Relaxed structures: R-3m Bi2Te3(0001) on I4/mcm TlInTe2(100)

4 cells of Bi2Te3(0001) on 1 of TlInTe2(100), with [10-10] along [001]; the film is strained by −2.9% and −5.0% in the plane and +4.5% along its normal. The learned potential PET-MAD placed the film on the substrate, for up to three pairs of terminations. DFT then relaxed up to 6 Å on each side of the interface, with the rest of the substrate held and the rest of the film rigid, and the same atoms of each slab alone.

The interface (24 Bi, 12 In, 60 Te and 12 Tl atoms), relaxed in r2SCAN+rVV10:
108
Lattice="7.2302 0 0 0 8.5344 0 0 0 71.68" pbc="T T F"
Te 7.223 1.565 7.169
Te 3.606 6.982 7.174
In 1.802 0.013 8.64
In 5.417 0.005 8.639
Tl 1.807 4.28 8.893
Tl 5.425 4.254 8.89
Te 3.612 1.517 10.238
Te 7.227 7.028 10.235
Te 7.229 2.722 11.514
Te 3.615 5.811 11.513
Tl 1.808 0 13.043
Tl 5.423 0 13.043
In 1.808 4.267 13.043
In 5.423 4.267 13.043
Te 3.615 2.728 14.582
Te 0 5.806 14.582
Te 0 1.539 15.771
Te 3.615 6.995 15.771
In 1.808 0 17.31
In 5.423 0 17.31
Tl 1.808 4.267 17.31
Tl 5.423 4.267 17.31
Te 3.615 1.539 18.849
Te 0 6.995 18.849
Te 0 2.728 20.038
Te 3.615 5.806 20.038
Tl 1.808 0 21.578
Tl 5.423 0 21.578
In 1.808 4.267 21.578
In 5.423 4.267 21.578
Te 3.615 2.728 23.117
Te 0 5.806 23.117
Te 0 1.539 24.305
Te 3.615 6.995 24.305
In 1.808 0 25.845
In 5.423 0 25.845
Tl 1.808 4.267 25.845
Tl 5.423 4.267 25.845
Te 3.617 1.521 27.407
Te 0.003 7.011 27.405
Te 0.014 2.7 28.592
Te 3.632 5.827 28.591
Tl 1.862 0.021 29.974
Tl 5.478 8.502 29.97
In 1.831 4.254 30.159
In 5.444 4.271 30.163
Te 3.645 2.683 31.61
Te 0.034 5.843 31.607
Te 2.268 0.994 34.661
Te 5.944 3.17 34.655
Te 2.328 5.29 34.655
Te 5.881 7.466 34.666
Bi 4.727 1.051 36.448
Bi 1.112 7.408 36.447
Bi 1.109 3.158 36.456
Bi 4.723 5.3 36.458
Te 7.165 1.028 38.559
Te 3.559 3.178 38.591
Te 7.175 5.282 38.589
Te 3.55 7.432 38.559
Bi 2.388 1.028 40.695
Bi 6.003 3.162 40.695
Bi 2.388 5.295 40.695
Bi 6.003 7.429 40.695
Te 4.81 1.029 42.497
Te 1.195 3.163 42.497
Te 4.81 5.296 42.497
Te 1.195 7.43 42.497
Te 7.171 1.029 45.653
Te 3.556 3.163 45.653
Te 7.171 5.297 45.653
Te 3.556 7.43 45.653
Bi 2.366 1.029 47.453
Bi 5.981 3.162 47.453
Bi 2.366 5.296 47.453
Bi 5.981 7.429 47.453
Te 4.784 1.029 49.578
Te 1.169 3.162 49.578
Te 4.784 5.296 49.578
Te 1.169 7.429 49.578
Bi 7.208 1.028 51.699
Bi 3.593 3.162 51.699
Bi 7.208 5.295 51.699
Bi 3.593 7.429 51.699
Te 2.4 1.029 53.501
Te 6.015 3.163 53.501
Te 2.4 5.296 53.501
Te 6.015 7.43 53.501
Te 4.761 1.029 56.657
Te 1.146 3.163 56.657
Te 4.761 5.297 56.657
Te 1.146 7.43 56.657
Bi 7.186 1.029 58.457
Bi 3.571 3.162 58.457
Bi 7.186 5.296 58.457
Bi 3.571 7.429 58.457
Te 2.39 1.031 60.574
Te 6.005 3.165 60.574
Te 2.39 5.298 60.574
Te 6.005 7.432 60.574
Bi 4.828 1.031 62.709
Bi 1.213 3.164 62.709
Bi 4.828 5.298 62.709
Bi 1.213 7.432 62.709
Te 0.028 1.034 64.502
Te 3.643 3.167 64.502
Te 0.028 5.301 64.502
Te 3.643 7.434 64.502

The strained slab of R-3m Bi2Te3(0001) alone (24 Bi and 36 Te atoms), relaxed in r2SCAN+rVV10:
60
Lattice="7.2302 0 0 0 8.5344 0 0 0 43.2" pbc="T T F"
Te 2.305 1.023 6.673
Te 5.921 3.156 6.673
Te 2.305 5.29 6.673
Te 5.921 7.424 6.673
Bi 4.738 1.026 8.467
Bi 1.123 3.16 8.467
Bi 4.738 5.293 8.467
Bi 1.123 7.427 8.467
Te 7.172 1.027 10.604
Te 3.557 3.16 10.604
Te 7.172 5.294 10.604
Te 3.557 7.428 10.604
Bi 2.375 1.026 12.72
Bi 5.99 3.16 12.72
Bi 2.375 5.293 12.72
Bi 5.99 7.427 12.72
Te 4.797 1.027 14.522
Te 1.182 3.161 14.522
Te 4.797 5.294 14.522
Te 1.182 7.428 14.522
Te 7.158 1.027 17.677
Te 3.543 3.161 17.677
Te 7.158 5.294 17.677
Te 3.543 7.428 17.677
Bi 2.354 1.026 19.478
Bi 5.969 3.16 19.478
Bi 2.354 5.294 19.478
Bi 5.969 7.427 19.478
Te 4.772 1.026 21.602
Te 1.157 3.16 21.602
Te 4.772 5.294 21.602
Te 1.157 7.427 21.602
Bi 7.195 1.026 23.724
Bi 3.58 3.16 23.724
Bi 7.195 5.293 23.724
Bi 3.58 7.427 23.724
Te 2.387 1.027 25.526
Te 6.002 3.161 25.526
Te 2.387 5.294 25.526
Te 6.002 7.428 25.526
Te 4.748 1.027 28.681
Te 1.133 3.161 28.681
Te 4.748 5.294 28.681
Te 1.133 7.428 28.681
Bi 7.174 1.026 30.482
Bi 3.559 3.16 30.482
Bi 7.174 5.294 30.482
Bi 3.559 7.427 30.482
Te 2.378 1.029 32.599
Te 5.993 3.163 32.599
Te 2.378 5.296 32.599
Te 5.993 7.43 32.599
Bi 4.816 1.029 34.734
Bi 1.2 3.162 34.734
Bi 4.816 5.296 34.734
Bi 1.2 7.429 34.734
Te 0.015 1.032 36.527
Te 3.63 3.165 36.527
Te 0.015 5.299 36.527
Te 3.63 7.432 36.527
